Relaxed structures: Pm-3m ScF3(110) on Fd-3m Si(110)

1 cell of ScF3(110) on 1 of Si(110), with [001] along [1-10]; the film is strained by −4.7% and −4.7% in the plane and +4.3% along its normal. The learned potential PET-MAD placed the film on the substrate, for up to three pairs of terminations. DFT then relaxed up to 6 Å on each side of the interface, with the rest of the substrate held and the rest of the film rigid, and the same atoms of each slab alone.

The interface (21 F, 2 H, 7 Sc and 24 Si atoms), relaxed in r2SCAN+rVV10:
54
Lattice="3.8403 0 0 0 5.431 0 0 0 57.6" pbc="T T F"
H 0.008 2.223 6.908
H 1.932 4.58 6.908
Si 1.927 0.02 8.124
Si 0.008 1.355 8.125
Si 0.006 2.723 10.024
Si 1.927 4.077 10.023
Si 1.922 0.004 11.938
Si 0.004 1.359 11.937
Si 0 2.716 13.852
Si 1.92 4.073 13.852
Si 1.92 0 15.772
Si 0 1.358 15.772
Si 0 2.716 17.692
Si 1.92 4.073 17.692
Si 1.92 0 19.612
Si 0 1.358 19.612
Si 0 2.716 21.532
Si 1.92 4.073 21.532
Si 1.92 0 23.452
Si 0 1.358 23.452
Si 0.003 2.708 25.384
Si 1.923 4.07 25.37
Si 1.917 0.004 27.289
Si 0.002 1.371 27.324
Si 1.951 3.953 29.107
Si 3.839 2.603 29.344
F 2.134 5.016 30.458
Sc 3.344 1.072 31.664
F 1.455 1.555 31.88
F 3.676 4.824 32.7
F 3.391 2.158 33.368
F 1.703 4.137 34.434
Sc 3.623 3.801 34.478
F 3.639 2.468 35.968
F 3.639 5.184 35.968
F 1.718 1.111 37.454
Sc 3.639 1.111 37.454
F 3.639 2.468 38.94
F 3.639 5.184 38.94
F 1.718 3.826 40.426
Sc 3.639 3.826 40.426
F 3.639 2.468 41.912
F 3.639 5.184 41.912
F 1.718 1.111 43.398
Sc 3.639 1.111 43.398
F 3.639 2.468 44.885
F 3.639 5.184 44.885
Sc 3.641 3.813 46.366
F 1.721 3.938 46.393
F 3.639 5.266 47.805
F 3.645 2.513 47.864
Sc 3.649 1.044 49.342
F 1.73 1.583 49.635
F 3.648 5.181 50.654

The strained slab of Pm-3m ScF3(110) alone (21 F and 7 Sc atoms), relaxed in r2SCAN+rVV10:
28
Lattice="3.8403 0 0 0 5.431 0 0 0 33.6" pbc="T T F"
F 3.611 5.157 6.641
F 1.69 1.608 7.596
Sc 3.61 1.078 7.886
F 3.608 2.547 9.357
F 3.604 5.318 9.445
F 1.684 3.973 10.834
Sc 3.604 3.843 10.859
F 3.602 2.495 12.342
F 3.602 5.21 12.342
F 1.682 1.137 13.829
Sc 3.602 1.137 13.829
F 3.602 2.495 15.315
F 3.602 5.21 15.315
F 1.682 3.853 16.801
Sc 3.602 3.853 16.801
F 3.602 2.495 18.287
F 3.602 5.21 18.287
F 1.682 1.137 19.773
Sc 3.602 1.137 19.773
F 3.602 2.495 21.259
F 3.602 5.21 21.259
Sc 3.605 3.839 22.74
F 1.685 3.965 22.768
F 3.608 2.54 24.238
F 3.603 5.293 24.18
Sc 3.613 1.07 25.717
F 1.694 1.609 26.01
F 3.612 5.208 27.028
